Relaxed structures: Fm-3m Ag(110) on P3121 AlAsO4(01-12)

6 cells of Ag(110) on 1 of AlAsO4(01-12), with [1-1-2] along [2-1-10]; the film is strained by −0.2% and −0.8% in the plane and +0.7% along its normal. The learned potential PET-MAD placed the film on the substrate, for up to three pairs of terminations. DFT then relaxed up to 6 Å on each side of the interface, with the rest of the substrate held and the rest of the film rigid, and the same atoms of each slab alone.

The interface (Ag48Al18As18O72), relaxed in r2SCAN+rVV10:
156
Lattice="4.9585 0 0 0 14.1191 0 0 0 44.8" pbc="T T F"
O 3.459 9.316 6.818
O 2.095 3.025 7.284
O 4.76 0.698 7.723
O 4.281 5.431 7.712
O 1.508 7.55 7.736
As 3.171 4.163 8.118
As 2.613 8.801 8.091
Al 0.727 2.214 8.202
O 2.534 13.107 8.268
Al 0.78 6.212 8.575
O 0.008 12.183 8.58
As 4.095 13.603 8.675
O 4.285 3.105 8.82
O 1.782 10.094 8.909
O 1.953 4.907 8.982
Al 1.63 11.778 9.001
O 3.569 8.296 9.441
O 1.459 1.613 9.671
O 0.967 6.855 10.226
O 3.972 13.967 10.331
O 1.796 12.07 10.97
O 4.242 5.036 11.139
Al 3.614 8.933 11.053
As 1.125 1.987 11.269
O 4.547 10.475 11.377
O 1.927 3.401 11.647
As 0.222 6.349 11.615
Al 2.819 13.523 11.567
O 4.486 2.2 11.708
O 2.071 9.417 11.767
Al 3.6 3.691 12.005
As 1.114 10.758 11.995
O 1.722 0.654 12.087
O 4.238 7.649 12.071
O 1.236 5.972 12.909
O 3.72 13.052 12.982
O 1.241 11.162 13.627
O 3.716 4.123 13.701
O 1.759 2.447 14.538
O 4.201 9.442 14.523
Al 1.12 6.404 14.605
As 3.593 13.457 14.614
O 4.437 0.767 14.909
O 2.001 7.886 14.931
As 2.731 3.742 15.009
Al 0.239 10.801 15.009
O 4.437 6.716 15.108
O 2.001 13.716 15.086
Al 1.12 1.079 15.413
As 3.593 8.146 15.404
O 1.759 5.036 15.48
O 4.201 12.161 15.495
O 3.716 3.36 16.317
O 1.241 10.44 16.391
O 3.72 8.55 17.036
O 1.236 1.511 17.109
O 1.722 6.83 17.931
O 4.238 13.954 17.947
Al 3.6 3.792 18.013
As 1.114 10.845 18.023
O 4.48 5.274 18.34
O 1.958 12.274 18.318
As 0.252 1.13 18.417
Al 2.718 8.189 18.417
O 1.958 4.104 18.517
O 4.48 11.104 18.495
As 1.114 5.533 18.812
Al 3.6 12.586 18.821
O 4.238 2.424 18.888
O 1.722 9.549 18.904
O 1.236 0.748 19.725
O 3.72 7.828 19.799
O 1.241 5.938 20.444
O 3.716 13.018 20.518
O 1.734 11.352 21.272
Al 1.141 1.196 21.433
O 4.193 4.217 21.374
As 3.585 8.232 21.42
O 4.424 9.656 21.691
O 2.03 2.661 21.829
Al 0.228 5.584 21.814
As 2.7 12.626 21.795
O 4.455 1.511 21.923
O 2 8.494 21.887
Al 1.112 9.985 22.156
As 3.623 2.922 22.277
O 4.197 6.95 22.308
O 1.762 13.921 22.266
O 3.58 12.165 23.139
O 1.311 5.267 23.154
O 1.189 10.447 23.841
O 3.841 3.355 23.89
O 0.026 13.96 24.748
O 2.028 1.535 24.794
As 1.161 5.588 24.784
O 4.189 8.765 24.789
Al 3.776 12.726 24.785
O 1.996 6.994 25.184
As 0.307 10.01 25.192
Al 2.93 2.931 25.34
O 4.529 5.867 25.251
Al 3.646 7.349 25.644
O 1.743 4.274 25.651
O 4.363 11.334 25.723
As 1.241 0.4 25.809
O 2.419 13.18 25.828
O 1.339 9.51 26.41
O 3.596 2.769 26.925
Ag 0.115 1.407 27.916
Ag 1.811 3.814 28.031
Ag 0.031 8.373 27.967
Ag 3.429 13.144 27.997
Ag 3.422 6.156 28.053
Ag 1.793 10.894 28.087
Ag 2.593 1.407 29.37
Ag 4.297 3.772 29.363
Ag 0.953 6.111 29.417
Ag 2.582 8.475 29.385
Ag 4.266 10.817 29.423
Ag 0.922 13.213 29.39
Ag 0.119 1.427 30.815
Ag 1.789 3.759 30.835
Ag 3.422 13.198 30.831
Ag 3.422 6.099 30.885
Ag 0.139 8.478 30.851
Ag 1.781 10.841 30.861
Ag 2.603 1.418 32.29
Ag 4.262 3.763 32.293
Ag 0.947 6.131 32.309
Ag 2.614 8.477 32.29
Ag 4.257 10.835 32.314
Ag 0.944 13.189 32.307
Ag 0.124 1.421 33.729
Ag 1.777 3.774 33.729
Ag 3.43 6.127 33.729
Ag 0.124 8.48 33.729
Ag 1.777 10.834 33.729
Ag 3.43 13.187 33.729
Ag 2.605 1.425 35.162
Ag 4.258 3.778 35.162
Ag 0.952 6.131 35.162
Ag 2.605 8.485 35.162
Ag 4.258 10.838 35.162
Ag 0.952 13.191 35.162
Ag 0.124 1.424 36.663
Ag 1.777 3.777 36.663
Ag 3.43 6.13 36.663
Ag 0.124 8.484 36.663
Ag 1.777 10.837 36.663
Ag 3.43 13.19 36.663
Ag 2.602 1.425 38.002
Ag 4.255 3.778 38.002
Ag 0.95 6.131 38.002
Ag 2.602 8.484 38.002
Ag 4.255 10.838 38.002
Ag 0.95 13.191 38.002

The strained slab of Fm-3m Ag(110) alone (Ag48), relaxed in r2SCAN+rVV10:
48
Lattice="4.9585 0 0 0 14.1191 0 0 0 23.04" pbc="T T F"
Ag 0.148 1.414 6.521
Ag 1.8 3.767 6.521
Ag 3.453 6.12 6.521
Ag 0.148 8.473 6.521
Ag 1.8 10.826 6.521
Ag 3.453 13.18 6.521
Ag 2.628 1.413 7.861
Ag 4.281 3.766 7.861
Ag 0.975 6.119 7.861
Ag 2.628 8.472 7.861
Ag 4.281 10.825 7.861
Ag 0.975 13.178 7.861
Ag 0.149 1.411 9.36
Ag 1.802 3.765 9.36
Ag 3.455 6.118 9.36
Ag 0.149 8.471 9.36
Ag 1.802 10.824 9.36
Ag 3.455 13.177 9.36
Ag 2.628 1.41 10.793
Ag 4.281 3.763 10.793
Ag 0.975 6.116 10.793
Ag 2.628 8.469 10.793
Ag 4.281 10.823 10.793
Ag 0.975 13.176 10.793
Ag 0.148 1.409 12.247
Ag 1.801 3.762 12.247
Ag 3.454 6.115 12.247
Ag 0.148 8.469 12.247
Ag 1.801 10.822 12.247
Ag 3.454 13.175 12.247
Ag 2.629 1.413 13.68
Ag 4.282 3.766 13.68
Ag 0.976 6.119 13.68
Ag 2.629 8.473 13.68
Ag 4.282 10.826 13.68
Ag 0.976 13.179 13.68
Ag 0.148 1.412 15.181
Ag 1.801 3.765 15.181
Ag 3.454 6.118 15.181
Ag 0.148 8.472 15.181
Ag 1.801 10.825 15.181
Ag 3.454 13.178 15.181
Ag 2.626 1.413 16.52
Ag 4.279 3.766 16.52
Ag 0.974 6.119 16.52
Ag 2.626 8.472 16.52
Ag 4.279 10.826 16.52
Ag 0.974 13.179 16.52
